Relaxed surfaces of CuIr3Sn4 (Pmn21)

Miller indices refer to the conventional cell with roughly a = 4.0 Å, b = 14.2 Å, c = 5.5 Å. A slab's termination, or an adsorbate's site, needn't be the most stable one. Unless it was free, the lattice is the bulk crystal's, which may come from another functional.

A (010) slab (2 Cu, 6 Ir and 8 Sn atoms), relaxed in RPBE:
16
Lattice="4.1017 0 0 0 5.5128 0 0 0 27.5552" pbc="T T F"
Sn 0 1.278 7.299
Cu 2.051 2.859 8.359
Ir 2.051 0.093 8.482
Sn 0 4.186 9.618
Sn 2.051 1.338 10.847
Ir 0 2.748 11.929
Ir 0 5.486 12.03
Sn 2.051 4.118 13.21
Sn 0 1.362 14.345
Ir 2.051 2.73 15.526
Ir 2.051 5.504 15.626
Sn 0 4.094 16.708
Sn 2.051 1.43 17.937
Ir 0 2.849 19.073
Cu 0 0.103 19.196
Sn 2.051 4.035 20.256

A (010) slab with H added as an adsorbate (4 Cu, 1 H, 12 Ir and 16 Sn atoms), relaxed in RPBE with the first 16 atoms held:
33
Lattice="4.1017 5.5128 0 -4.1017 5.5128 0 0 0 27.5552" pbc="T T F"
Sn 0 1.278 6.049
Sn 0 6.791 6.049
Cu -2.051 2.859 7.109
Cu 2.051 2.859 7.109
Ir -2.051 5.606 7.232
Ir 2.051 5.606 7.232
Sn 0 4.186 8.368
Sn 0 9.699 8.368
Sn -2.051 6.851 9.597
Sn 2.051 6.851 9.597
Ir 0 2.748 10.679
Ir 0 8.26 10.679
Ir 0 5.486 10.78
Ir 0 10.999 10.78
Sn -2.051 4.118 11.96
Sn 2.051 4.118 11.96
Sn 0 1.36 13.107
Sn 0 6.878 13.097
Ir -2.052 8.251 14.283
Ir 2.052 8.251 14.283
Ir -2.038 5.502 14.363
Ir 2.038 5.502 14.363
Sn 0 4.088 15.519
Sn 0 9.642 15.472
Sn -2.032 6.943 16.668
Sn 2.032 6.943 16.668
Ir 0 8.363 17.823
Cu 0 5.574 17.929
Ir 0 2.764 17.968
Cu 0 0.071 18.058
Sn -2.061 4.006 19.044
Sn 2.061 4.006 19.044
H 0 1.555 19.137

A (010) slab with H added as an adsorbate (4 Cu, 1 H, 12 Ir and 16 Sn atoms), relaxed in RPBE with the first 16 atoms held:
33
Lattice="4.1017 5.5128 0 -4.1017 5.5128 0 0 0 27.5552" pbc="T T F"
Sn 0 1.278 6.049
Sn 0 6.791 6.049
Cu -2.051 2.859 7.109
Cu 2.051 2.859 7.109
Ir -2.051 5.606 7.232
Ir 2.051 5.606 7.232
Sn 0 4.186 8.368
Sn 0 9.699 8.368
Sn -2.051 6.851 9.597
Sn 2.051 6.851 9.597
Ir 0 2.748 10.679
Ir 0 8.26 10.679
Ir 0 5.486 10.78
Ir 0 10.999 10.78
Sn -2.051 4.118 11.96
Sn 2.051 4.118 11.96
Sn 0.004 1.365 13.094
Sn -0.004 6.878 13.094
Ir 2.051 8.241 14.278
Ir -2.051 8.251 14.287
Ir -2.051 5.508 14.36
Ir 2.051 5.529 14.392
Sn 0 4.102 15.436
Sn 0 9.615 15.436
Sn -2.051 6.915 16.673
Sn 2.051 7.003 16.743
Ir 0.078 2.881 17.816
Ir -0.078 8.394 17.816
Cu 0.01 0.12 17.903
Cu -0.01 5.633 17.903
Sn -2.051 3.96 18.953
Sn 2.051 4.189 19.017
H 2.051 4.659 20.71

A (010) slab with S added as an adsorbate (4 Cu, 12 Ir, 1 S and 16 Sn atoms), relaxed in RPBE with the first 16 atoms held:
33
Lattice="4.1017 5.5128 0 -4.1017 5.5128 0 0 0 27.5552" pbc="T T F"
Sn 0 1.278 6.049
Sn 0 6.791 6.049
Cu -2.051 2.859 7.109
Cu 2.051 2.859 7.109
Ir -2.051 5.606 7.232
Ir 2.051 5.606 7.232
Sn 0 4.186 8.368
Sn 0 9.699 8.368
Sn -2.051 6.851 9.597
Sn 2.051 6.851 9.597
Ir 0 2.748 10.679
Ir 0 8.26 10.679
Ir 0 5.486 10.78
Ir 0 10.999 10.78
Sn -2.051 4.118 11.96
Sn 2.051 4.118 11.96
Sn -0.003 1.332 13.119
Sn 0.003 6.844 13.119
Ir -2.051 8.232 14.266
Ir 2.051 8.255 14.265
Ir -2.051 5.496 14.439
Ir 2.051 5.452 14.35
Sn -0.006 4.055 15.547
Sn 0.006 9.568 15.547
Sn 2.051 6.866 16.59
Sn -2.051 7.102 16.761
Cu -0.025 0.103 17.963
Ir -0.254 2.864 17.983
Cu 0.025 5.616 17.963
Ir 0.254 8.377 17.983
Sn 2.051 3.882 18.906
Sn -2.051 4.768 19.505
S 2.051 7.786 19.571

A (010) slab with S added as an adsorbate (4 Cu, 12 Ir, 1 S and 16 Sn atoms), relaxed in RPBE with the first 16 atoms held:
33
Lattice="4.1017 5.5128 0 -4.1017 5.5128 0 0 0 27.5552" pbc="T T F"
Sn 0 1.278 6.049
Sn 0 6.791 6.049
Cu -2.051 2.859 7.109
Cu 2.051 2.859 7.109
Ir -2.051 5.606 7.232
Ir 2.051 5.606 7.232
Sn 0 4.186 8.368
Sn 0 9.699 8.368
Sn -2.051 6.851 9.597
Sn 2.051 6.851 9.597
Ir 0 2.748 10.679
Ir 0 8.26 10.679
Ir 0 5.486 10.78
Ir 0 10.999 10.78
Sn -2.051 4.118 11.96
Sn 2.051 4.118 11.96
Sn 0 1.344 13.117
Sn 0 6.866 13.104
Ir -2.057 8.247 14.269
Ir 2.057 8.247 14.269
Ir -2.025 5.491 14.369
Ir 2.025 5.491 14.369
Sn 0 9.612 15.466
Sn 0 4.036 15.577
Sn -2.027 6.97 16.66
Sn 2.027 6.97 16.66
Cu 0 -0.001 17.796
Ir 0 8.307 17.824
Cu 0 5.557 17.968
Ir 0 2.766 18.066
Sn -2.135 4.069 19.096
Sn 2.135 4.069 19.096
S 0 1.143 19.751

A (010) slab (4 Cu, 12 Ir and 16 Sn atoms), relaxed in RPBE with the first 16 atoms held:
32
Lattice="4.1017 5.5128 0 -4.1017 5.5128 0 0 0 27.5552" pbc="T T F"
Sn 0 1.278 6.049
Sn 0 6.791 6.049
Cu -2.051 2.859 7.109
Cu 2.051 2.859 7.109
Ir -2.051 5.606 7.232
Ir 2.051 5.606 7.232
Sn 0 4.186 8.368
Sn 0 9.699 8.368
Sn -2.051 6.851 9.597
Sn 2.051 6.851 9.597
Ir 0 2.748 10.679
Ir 0 8.26 10.679
Ir 0 5.486 10.78
Ir 0 10.999 10.78
Sn -2.051 4.118 11.96
Sn 2.051 4.118 11.96
Sn -0.001 1.366 13.097
Sn 0.001 6.879 13.097
Ir -2.051 8.247 14.284
Ir 2.051 8.25 14.281
Ir -2.051 5.512 14.371
Ir 2.051 5.509 14.371
Sn -0.001 4.11 15.453
Sn 0.001 9.622 15.453
Sn 2.051 6.942 16.683
Sn -2.051 6.954 16.695
Ir -0.016 2.862 17.812
Ir 0.016 8.374 17.812
Cu 0.002 0.11 17.934
Cu -0.002 5.622 17.934
Sn 2.051 4.006 19.002
Sn -2.051 4.068 19.011
